Relaxed structures: Fd-3m MgCu2(100) on Pm-3m ZrRu(100)

4 cells of MgCu2(100) on 9 of ZrRu(100), with [01-1] along [010]; the film is strained by −0.5% and −0.5% in the plane and +0.6% along its normal. The learned potential PET-MAD placed the film on the substrate, for up to three pairs of terminations. DFT then relaxed up to 6 Å on each side of the interface, with the rest of the substrate held and the rest of the film rigid, and the same atoms of each slab alone.

The interface (56 Cu, 28 Mg, 36 Ru and 36 Zr atoms), relaxed in r2SCAN+rVV10:
156
Lattice="9.7623 0 0 0 9.7623 0 0 0 38.4" pbc="T T F"
Zr 0 0.003 7.282
Zr 3.254 0.003 7.282
Zr 6.508 0.003 7.282
Zr 0 3.257 7.282
Zr 3.254 3.257 7.282
Zr 6.508 3.257 7.282
Zr 0 6.511 7.282
Zr 3.254 6.511 7.282
Zr 6.508 6.511 7.282
Ru 1.626 1.625 8.835
Ru 4.88 1.625 8.835
Ru 8.134 1.625 8.835
Ru 1.626 4.879 8.835
Ru 4.88 4.879 8.835
Ru 8.134 4.879 8.835
Ru 1.626 8.133 8.835
Ru 4.88 8.133 8.835
Ru 8.134 8.133 8.835
Zr 0.005 0.003 10.527
Zr 3.259 0.003 10.527
Zr 6.513 0.003 10.527
Zr 0.005 3.257 10.527
Zr 3.259 3.257 10.527
Zr 6.513 3.257 10.527
Zr 0.005 6.511 10.527
Zr 3.259 6.511 10.527
Zr 6.513 6.511 10.527
Ru 1.627 1.627 12.148
Ru 4.881 1.627 12.148
Ru 8.135 1.627 12.148
Ru 1.627 4.881 12.148
Ru 4.881 4.881 12.148
Ru 8.135 4.881 12.148
Ru 1.627 8.135 12.148
Ru 4.881 8.135 12.148
Ru 8.135 8.135 12.148
Zr 3.246 0.001 13.712
Zr 6.515 0.001 13.711
Zr -0.001 0.001 13.763
Zr 3.243 3.266 13.789
Zr 6.518 3.266 13.789
Zr 3.243 6.498 13.789
Zr 6.518 6.498 13.789
Zr -0.001 3.267 13.856
Zr -0.001 6.497 13.856
Ru 1.608 1.645 15.345
Ru 8.153 1.645 15.346
Ru 4.881 1.653 15.271
Ru 1.608 8.121 15.346
Ru 4.88 8.113 15.272
Ru 8.153 8.122 15.346
Ru 4.881 4.883 15.361
Ru 1.603 4.883 15.453
Ru 8.159 4.883 15.454
Zr 6.482 0.004 16.849
Zr 3.279 0.003 16.852
Zr 0 0.004 16.994
Zr 3.245 3.258 17.061
Zr 6.518 3.259 17.063
Zr 3.245 6.511 17.062
Zr 6.518 6.511 17.062
Zr 0 3.237 17.312
Zr 0 6.532 17.312
Ru 4.882 1.531 18.278
Ru 4.883 8.241 18.278
Ru 1.801 1.433 18.422
Ru 7.959 1.43 18.424
Ru 1.799 8.337 18.421
Ru 7.959 8.341 18.423
Ru 4.883 4.885 18.491
Ru 1.78 4.885 18.705
Ru 7.981 4.887 18.711
Cu 3.612 2.895 19.924
Cu 6.164 2.89 19.924
Cu 3.613 6.88 19.924
Cu 6.167 6.882 19.923
Cu 1.153 2.848 20.185
Cu 8.628 2.847 20.178
Cu 1.157 6.923 20.185
Cu 8.632 6.93 20.178
Mg 0.007 0.007 20.299
Mg 4.897 0.008 20.54
Mg 0.006 4.887 21.116
Mg 4.894 4.889 21.143
Cu 2.446 1.225 21.484
Cu 7.338 1.226 21.484
Cu 2.446 8.554 21.481
Cu 7.338 8.553 21.481
Cu 2.488 3.669 21.905
Cu 7.296 3.668 21.902
Cu 2.49 6.113 21.91
Cu 7.297 6.112 21.904
Mg 4.891 2.336 22.51
Mg 4.893 7.443 22.509
Mg 0.011 2.326 22.599
Mg 0.012 7.452 22.599
Cu 3.668 0.008 23.338
Cu 6.117 0.008 23.338
Cu 1.253 0.008 23.371
Cu 8.532 0.008 23.371
Cu 1.244 4.89 23.566
Cu 3.675 4.888 23.573
Cu 6.11 4.89 23.572
Cu 8.54 4.889 23.565
Mg 2.472 2.41 24.333
Mg 7.312 2.41 24.332
Mg 2.473 7.37 24.334
Mg 7.313 7.369 24.333
Cu 0.011 1.229 25.222
Cu 4.893 1.229 25.222
Cu 0.011 3.669 25.222
Cu 4.893 3.669 25.222
Cu 0.011 6.11 25.222
Cu 4.893 6.11 25.222
Cu 0.011 8.551 25.222
Cu 4.893 8.551 25.222
Mg 2.451 0.008 26.068
Mg 7.332 0.008 26.068
Mg 2.451 4.889 26.068
Mg 7.332 4.889 26.068
Cu 3.67 2.448 26.94
Cu 8.551 2.448 26.94
Cu 1.236 2.45 26.937
Cu 6.117 2.45 26.937
Cu 1.236 7.332 26.937
Cu 3.67 7.329 26.94
Cu 6.117 7.332 26.937
Cu 8.551 7.329 26.94
Mg 0.011 0.008 27.79
Mg 4.892 0.008 27.79
Mg 0.011 4.889 27.79
Mg 4.892 4.889 27.79
Cu 2.447 1.229 28.669
Cu 7.328 1.229 28.669
Cu 2.452 3.673 28.669
Cu 7.333 3.673 28.669
Cu 2.447 6.11 28.669
Cu 7.328 6.11 28.669
Cu 2.452 8.554 28.669
Cu 7.333 8.554 28.669
Mg 0.008 2.45 29.506
Mg 4.889 2.45 29.506
Mg 0.008 7.332 29.506
Mg 4.889 7.332 29.506
Cu 1.214 0.01 30.39
Cu 3.688 0.015 30.387
Cu 6.095 0.01 30.39
Cu 8.569 0.015 30.387
Cu 1.214 4.891 30.39
Cu 3.688 4.896 30.387
Cu 6.095 4.891 30.39
Cu 8.569 4.896 30.387
Mg 2.444 2.451 31.157
Mg 7.325 2.451 31.157
Mg 2.444 7.332 31.157
Mg 7.325 7.332 31.157

The strained slab of Fd-3m MgCu2(100) alone (56 Cu and 28 Mg atoms), relaxed in r2SCAN+rVV10:
84
Lattice="9.7623 0 0 0 9.7623 0 0 0 25.6" pbc="T T F"
Cu 1.192 2.457 7.283
Cu 3.714 2.457 7.282
Cu 6.074 2.457 7.283
Cu 8.595 2.457 7.283
Cu 1.192 7.338 7.283
Cu 3.714 7.338 7.282
Cu 6.074 7.338 7.283
Cu 8.595 7.338 7.282
Mg 0.013 0.016 7.86
Mg 4.894 0.016 7.86
Mg 0.013 4.898 7.861
Mg 4.894 4.898 7.861
Cu 2.453 1.224 8.893
Cu 7.334 1.224 8.893
Cu 2.453 3.69 8.893
Cu 7.334 3.69 8.893
Cu 2.453 6.105 8.893
Cu 7.334 6.105 8.893
Cu 2.453 8.571 8.893
Cu 7.334 8.571 8.893
Mg 0.013 2.457 9.728
Mg 4.894 2.457 9.728
Mg 0.013 7.339 9.728
Mg 4.894 7.338 9.728
Cu 1.23 0.016 10.616
Cu 3.676 0.016 10.616
Cu 6.111 0.016 10.616
Cu 8.557 0.016 10.616
Cu 1.23 4.897 10.616
Cu 3.676 4.897 10.616
Cu 6.111 4.897 10.616
Cu 8.557 4.897 10.616
Mg 2.453 2.457 11.477
Mg 7.334 2.457 11.477
Mg 2.453 7.338 11.477
Mg 7.334 7.338 11.477
Cu 0.013 1.237 12.365
Cu 4.894 1.237 12.365
Cu 0.013 3.677 12.365
Cu 4.894 3.677 12.365
Cu 0.013 6.118 12.365
Cu 4.894 6.118 12.365
Cu 0.013 8.559 12.365
Cu 4.894 8.559 12.365
Mg 2.452 0.016 13.211
Mg 7.333 0.016 13.211
Mg 2.452 4.897 13.211
Mg 7.333 4.897 13.211
Cu 1.237 2.458 14.08
Cu 3.671 2.456 14.083
Cu 6.118 2.458 14.08
Cu 8.552 2.456 14.083
Cu 1.237 7.34 14.08
Cu 3.671 7.337 14.083
Cu 6.118 7.34 14.08
Cu 8.552 7.337 14.083
Mg 0.012 0.016 14.934
Mg 4.893 0.016 14.934
Mg 0.012 4.897 14.934
Mg 4.893 4.897 14.934
Cu 2.448 1.237 15.812
Cu 7.329 1.237 15.812
Cu 2.453 3.681 15.813
Cu 7.334 3.681 15.813
Cu 2.448 6.118 15.812
Cu 7.329 6.118 15.812
Cu 2.453 8.562 15.813
Cu 7.334 8.562 15.813
Mg 0.009 2.458 16.649
Mg 4.89 2.458 16.649
Mg 0.009 7.34 16.649
Mg 4.89 7.34 16.649
Cu 1.215 0.018 17.533
Cu 3.689 0.023 17.53
Cu 6.096 0.018 17.533
Cu 8.57 0.023 17.53
Cu 1.215 4.899 17.533
Cu 3.689 4.904 17.53
Cu 6.096 4.899 17.533
Cu 8.57 4.904 17.53
Mg 2.445 2.459 18.3
Mg 7.326 2.459 18.3
Mg 2.445 7.34 18.3
Mg 7.326 7.34 18.3

The interface (56 Cu, 28 Mg, 36 Ru and 36 Zr atoms), relaxed in r2SCAN+rVV10:
156
Lattice="9.7623 0 0 0 9.7623 0 0 0 38.4" pbc="T T F"
Zr 0 0.003 7.379
Zr 3.254 0.003 7.379
Zr 6.508 0.003 7.379
Zr 0 3.257 7.379
Zr 3.254 3.257 7.379
Zr 6.508 3.257 7.379
Zr 0 6.511 7.379
Zr 3.254 6.511 7.379
Zr 6.508 6.511 7.379
Ru 1.626 1.625 8.932
Ru 4.88 1.625 8.932
Ru 8.134 1.625 8.932
Ru 1.626 4.879 8.932
Ru 4.88 4.879 8.932
Ru 8.134 4.879 8.932
Ru 1.626 8.133 8.932
Ru 4.88 8.133 8.932
Ru 8.134 8.133 8.932
Zr 0.005 0.003 10.624
Zr 3.259 0.003 10.624
Zr 6.513 0.003 10.624
Zr 0.005 3.257 10.624
Zr 3.259 3.257 10.624
Zr 6.513 3.257 10.624
Zr 0.005 6.511 10.624
Zr 3.259 6.511 10.624
Zr 6.513 6.511 10.624
Ru 1.627 1.627 12.246
Ru 4.881 1.627 12.246
Ru 8.135 1.627 12.246
Ru 1.627 4.881 12.246
Ru 4.881 4.881 12.246
Ru 8.135 4.881 12.246
Ru 1.627 8.135 12.246
Ru 4.881 8.135 12.246
Ru 8.135 8.135 12.246
Zr 0.001 0 13.848
Zr 3.257 0 13.898
Zr 6.506 0 13.895
Zr 0.001 3.258 13.898
Zr 3.254 3.256 13.885
Zr 6.509 3.256 13.883
Zr 0.001 6.505 13.898
Zr 3.254 6.507 13.884
Zr 6.509 6.507 13.883
Ru 1.642 1.64 15.428
Ru 8.125 1.639 15.426
Ru 1.642 8.125 15.428
Ru 8.125 8.126 15.426
Ru 4.882 1.63 15.464
Ru 1.634 4.883 15.46
Ru 4.883 4.883 15.459
Ru 8.132 4.883 15.458
Ru 4.882 8.135 15.464
Zr 0.004 0.003 17.035
Zr 6.501 3.254 17.15
Zr 3.28 0.003 17.213
Zr 6.488 0.003 17.201
Zr 0.003 3.265 17.207
Zr 3.266 3.254 17.156
Zr 0.003 6.502 17.206
Zr 3.267 6.513 17.155
Zr 6.501 6.513 17.15
Ru 1.544 1.518 18.481
Ru 8.22 1.513 18.477
Ru 1.545 8.25 18.481
Ru 8.221 8.254 18.476
Ru 1.681 4.884 18.609
Ru 8.083 4.885 18.6
Ru 4.892 1.617 18.672
Ru 4.891 4.884 18.67
Ru 4.893 8.151 18.671
Mg 2.89 2.797 20.105
Mg 6.903 2.815 20.094
Mg 2.892 6.971 20.104
Mg 6.904 6.958 20.095
Cu 3.697 0.004 20.43
Cu 6.18 0.005 20.379
Cu 8.608 0.002 20.546
Cu 1.269 0.004 20.564
Mg 0.018 2.457 20.765
Mg 0.02 7.311 20.759
Cu 1.219 4.885 20.988
Cu 3.769 4.884 21.001
Cu 6.041 4.887 21.008
Cu 8.604 4.886 20.97
Mg 4.911 2.302 21.846
Mg 4.911 7.47 21.846
Cu 2.453 1.224 22.387
Cu 7.392 1.225 22.362
Cu 2.453 8.547 22.387
Cu 7.391 8.548 22.364
Cu 2.462 3.665 22.644
Cu 7.37 3.664 22.634
Cu 2.463 6.106 22.643
Cu 7.37 6.108 22.634
Mg 0.039 0.004 23.114
Mg 0.033 4.887 23.402
Mg 4.919 0.005 23.465
Mg 4.916 4.886 23.485
Cu 8.589 2.386 24.248
Cu 8.589 7.387 24.249
Cu 1.248 2.386 24.257
Cu 3.683 2.386 24.272
Cu 6.155 2.383 24.264
Cu 1.248 7.386 24.257
Cu 3.683 7.386 24.272
Cu 6.155 7.39 24.265
Mg 2.415 0.005 25.063
Mg 7.424 0.005 25.057
Mg 2.46 4.886 25.161
Mg 7.375 4.886 25.158
Cu 0.037 1.226 26
Cu 4.918 1.226 26
Cu 0.037 3.666 26
Cu 4.918 3.666 26
Cu 0.037 6.107 26
Cu 4.918 6.107 26
Cu 0.037 8.547 26
Cu 4.918 8.547 26
Mg 2.479 2.445 26.842
Mg 7.36 2.445 26.842
Mg 2.479 7.326 26.842
Mg 7.36 7.326 26.842
Cu 1.258 0.004 27.723
Cu 3.703 0.006 27.726
Cu 6.14 0.004 27.723
Cu 8.584 0.006 27.726
Cu 1.258 4.885 27.723
Cu 3.703 4.887 27.726
Cu 6.14 4.885 27.723
Cu 8.584 4.887 27.726
Mg 0.039 2.443 28.564
Mg 4.92 2.443 28.564
Mg 0.039 7.324 28.564
Mg 4.92 7.324 28.564
Cu 2.476 1.22 29.434
Cu 7.357 1.22 29.434
Cu 2.479 3.668 29.431
Cu 7.36 3.668 29.431
Cu 2.476 6.101 29.434
Cu 7.357 6.101 29.434
Cu 2.479 8.549 29.431
Cu 7.36 8.549 29.431
Mg 0.044 0.005 30.38
Mg 4.925 0.005 30.38
Mg 0.044 4.886 30.38
Mg 4.925 4.886 30.38
Cu 3.743 2.445 31.049
Cu 8.624 2.445 31.049
Cu 3.743 7.326 31.049
Cu 8.624 7.326 31.049
Cu 1.221 2.447 31.054
Cu 6.102 2.447 31.054
Cu 1.221 7.328 31.054
Cu 6.102 7.328 31.054

The strained slab of Fd-3m MgCu2(100) alone (56 Cu and 28 Mg atoms), relaxed in r2SCAN+rVV10:
84
Lattice="9.7623 0 0 0 9.7623 0 0 0 25.6" pbc="T T F"
Mg 2.485 2.447 7.271
Mg 7.365 2.447 7.27
Mg 2.484 7.328 7.271
Mg 7.365 7.329 7.271
Cu 1.235 0.007 8.046
Cu 3.735 0.007 8.047
Cu 6.116 0.008 8.047
Cu 8.615 0.008 8.046
Cu 1.235 4.888 8.046
Cu 3.734 4.889 8.046
Cu 6.116 4.889 8.047
Cu 8.615 4.888 8.046
Mg 0.044 2.447 8.904
Mg 4.925 2.447 8.906
Mg 0.044 7.328 8.905
Mg 4.925 7.328 8.905
Cu 2.485 1.228 9.761
Cu 7.366 1.229 9.761
Cu 2.485 3.666 9.76
Cu 7.366 3.667 9.76
Cu 2.484 6.11 9.761
Cu 7.366 6.11 9.761
Cu 2.485 8.547 9.76
Cu 7.366 8.548 9.76
Mg 0.044 0.007 10.64
Mg 4.926 0.006 10.64
Mg 0.045 4.888 10.639
Mg 4.925 4.888 10.64
Cu 1.263 2.448 11.506
Cu 3.707 2.448 11.506
Cu 6.144 2.448 11.506
Cu 8.588 2.448 11.506
Cu 1.263 7.329 11.506
Cu 3.707 7.329 11.506
Cu 6.144 7.329 11.506
Cu 8.588 7.329 11.507
Mg 2.485 0.007 12.379
Mg 7.367 0.007 12.379
Mg 2.485 4.889 12.379
Mg 7.367 4.889 12.378
Cu 0.044 1.228 13.249
Cu 4.926 1.228 13.249
Cu 0.044 3.669 13.249
Cu 4.926 3.669 13.249
Cu 0.044 6.109 13.249
Cu 4.926 6.109 13.249
Cu 0.044 8.55 13.249
Cu 4.926 8.55 13.249
Mg 2.486 2.448 14.091
Mg 7.367 2.448 14.091
Mg 2.486 7.329 14.091
Mg 7.367 7.329 14.091
Cu 1.266 0.006 14.972
Cu 3.71 0.009 14.975
Cu 6.147 0.006 14.972
Cu 8.591 0.009 14.975
Cu 1.266 4.887 14.972
Cu 3.71 4.89 14.975
Cu 6.147 4.887 14.972
Cu 8.591 4.89 14.975
Mg 0.047 2.446 15.813
Mg 4.928 2.446 15.813
Mg 0.047 7.327 15.813
Mg 4.928 7.327 15.813
Cu 2.484 1.223 16.683
Cu 7.365 1.223 16.683
Cu 2.487 3.671 16.68
Cu 7.368 3.671 16.68
Cu 2.484 6.104 16.683
Cu 7.365 6.104 16.683
Cu 2.487 8.552 16.68
Cu 7.368 8.552 16.68
Mg 0.051 0.008 17.629
Mg 4.932 0.008 17.629
Mg 0.051 4.889 17.629
Mg 4.932 4.889 17.629
Cu 1.228 2.45 18.304
Cu 3.75 2.448 18.298
Cu 6.109 2.45 18.304
Cu 8.631 2.448 18.298
Cu 1.228 7.331 18.304
Cu 3.75 7.329 18.298
Cu 6.109 7.331 18.304
Cu 8.631 7.329 18.298

The interface (56 Cu, 28 Mg, 36 Ru and 36 Zr atoms), relaxed in r2SCAN+rVV10:
156
Lattice="9.7623 0 0 0 9.7623 0 0 0 38.4" pbc="T T F"
Ru 1.625 1.621 7.287
Ru 4.88 1.621 7.287
Ru 8.134 1.621 7.287
Ru 1.625 4.875 7.287
Ru 4.88 4.875 7.287
Ru 8.134 4.875 7.287
Ru 1.625 8.129 7.287
Ru 4.88 8.129 7.287
Ru 8.134 8.129 7.287
Zr 3.253 3.247 8.54
Zr 6.507 3.247 8.54
Zr 9.761 3.247 8.54
Zr 3.253 6.501 8.54
Zr 6.507 6.501 8.54
Zr 9.761 6.501 8.54
Zr 3.253 9.756 8.54
Zr 6.507 9.756 8.54
Zr 9.761 9.756 8.54
Ru 1.626 1.624 10.274
Ru 4.88 1.624 10.274
Ru 8.134 1.624 10.274
Ru 1.626 4.878 10.274
Ru 4.88 4.878 10.274
Ru 8.134 4.878 10.274
Ru 1.626 8.133 10.274
Ru 4.88 8.133 10.274
Ru 8.134 8.133 10.274
Zr 0 0 11.832
Zr 3.254 0 11.832
Zr 6.508 0 11.832
Zr 0 3.254 11.832
Zr 3.254 3.254 11.832
Zr 6.508 3.254 11.832
Zr 0 6.508 11.832
Zr 3.254 6.508 11.832
Zr 6.508 6.508 11.832
Ru 1.613 1.622 13.496
Ru 4.876 1.623 13.487
Ru 8.14 1.621 13.496
Ru 1.617 4.881 13.486
Ru 4.876 4.881 13.475
Ru 8.136 4.881 13.485
Ru 1.613 8.14 13.496
Ru 4.876 8.139 13.487
Ru 8.14 8.14 13.495
Zr 3.237 0 15.071
Zr 6.509 0 15.069
Zr 3.239 3.249 15.059
Zr 6.507 3.249 15.054
Zr 9.755 3.249 15.09
Zr 3.238 6.513 15.058
Zr 6.506 6.513 15.054
Zr 9.754 6.514 15.09
Zr 9.755 0 15.16
Ru 4.869 1.62 16.717
Ru 1.611 4.882 16.729
Ru 4.866 4.881 16.666
Ru 8.126 4.881 16.724
Ru 4.868 8.143 16.717
Ru 1.601 1.641 16.761
Ru 8.139 1.639 16.759
Ru 1.598 8.123 16.761
Ru 8.137 8.124 16.758
Zr 3.136 0 18.244
Zr 6.598 -0.001 18.24
Zr 3.265 3.308 18.286
Zr 6.468 3.299 18.268
Zr 3.257 6.464 18.282
Zr 6.461 6.458 18.273
Zr 9.751 3.254 18.352
Zr 9.736 6.512 18.353
Zr 9.747 0 18.692
Cu 4.859 1.538 19.721
Cu 4.877 8.223 19.722
Cu 8.042 2.095 20.137
Cu 1.661 7.658 20.149
Cu 8.005 7.656 20.146
Cu 1.697 2.111 20.151
Mg 1.596 4.879 20.521
Mg 8.102 4.884 20.502
Cu 6.02 3.541 20.954
Cu 3.739 3.635 20.993
Cu 5.956 6.128 20.964
Cu 3.675 6.222 20.981
Mg 6.938 0.008 21.206
Mg 2.734 9.756 21.207
Cu 9.737 1.152 21.634
Cu 9.709 8.612 21.634
Cu 9.717 3.477 21.799
Cu 9.716 6.286 21.799
Cu 4.828 1.565 22.05
Cu 4.834 8.2 22.051
Mg 2.31 2.472 22.806
Mg 7.372 2.454 22.823
Mg 2.289 7.31 22.828
Mg 7.35 7.291 22.801
Cu 3.61 4.896 23.319
Cu 6.037 4.867 23.306
Cu 1.156 0.002 23.519
Cu 8.506 -0.001 23.515
Cu 1.142 4.883 23.507
Cu 8.506 4.88 23.499
Cu 3.65 0.003 23.615
Cu 6.012 0 23.612
Mg 9.718 2.438 24.46
Mg 4.83 2.507 24.469
Mg 4.829 7.256 24.469
Mg 9.7 7.325 24.46
Cu 2.388 1.221 25.288
Cu 7.269 1.221 25.288
Cu 2.388 3.662 25.288
Cu 7.269 3.662 25.288
Cu 2.388 6.102 25.288
Cu 7.269 6.102 25.288
Cu 2.388 8.543 25.288
Cu 7.269 8.543 25.288
Mg 4.828 0 26.134
Mg 9.709 0 26.134
Mg 4.828 4.881 26.134
Mg 9.709 4.881 26.134
Cu 1.165 2.44 27.006
Cu 3.612 2.443 27.004
Cu 6.046 2.44 27.006
Cu 8.493 2.443 27.004
Cu 1.165 7.321 27.006
Cu 3.612 7.324 27.004
Cu 6.046 7.321 27.006
Cu 8.493 7.324 27.004
Mg 2.387 0.001 27.857
Mg 7.268 0.001 27.857
Mg 2.387 4.882 27.857
Mg 7.268 4.882 27.857
Cu 4.824 1.222 28.736
Cu 9.705 1.222 28.736
Cu 4.828 3.665 28.736
Cu 9.709 3.665 28.736
Cu 4.824 6.103 28.736
Cu 9.705 6.103 28.736
Cu 4.828 8.546 28.736
Cu 9.709 8.546 28.736
Mg 2.385 2.443 29.573
Mg 7.266 2.443 29.573
Mg 2.385 7.324 29.573
Mg 7.266 7.324 29.573
Cu 1.183 0.007 30.454
Cu 3.59 0.002 30.456
Cu 6.064 0.007 30.454
Cu 8.472 0.002 30.456
Cu 1.183 4.888 30.454
Cu 3.59 4.883 30.456
Cu 6.064 4.888 30.454
Cu 8.472 4.883 30.456
Mg 4.821 2.443 31.224
Mg 9.702 2.443 31.224
Mg 4.821 7.324 31.224
Mg 9.702 7.324 31.224
